Relaxed crystal structures

Li2In2GeSe6 (Cc), relaxed in r2SCAN+rVV10:
{"group": "Cc", "cell": {"a": 12.762, "b": 7.449, "c": 12.694, "beta": 110.04}, "sites": [["Li", "4a", 0, 0.1005, 0], ["Li", "4a", 0.211, 0.2947, 0.6676], ["In", "4a", 0.0234, 0.4068, 0.3142], ["In", "4a", 0.3458, 0.0702, 0.0102], ["Ge", "4a", 0.275, 0.2336, 0.2517], ["Se", "4a", 0.0182, 0.2549, 0.4971], ["Se", "4a", 0.1965, 0.2623, 0.0577], ["Se", "4a", 0.2031, 0.9775, 0.3061], ["Se", "4a", 0.2299, 0.4859, 0.3371], ["Se", "4a", 0.3972, 0.2301, 0.6235], ["Se", "4a", 0.4684, 0.2491, 0.3031]]}
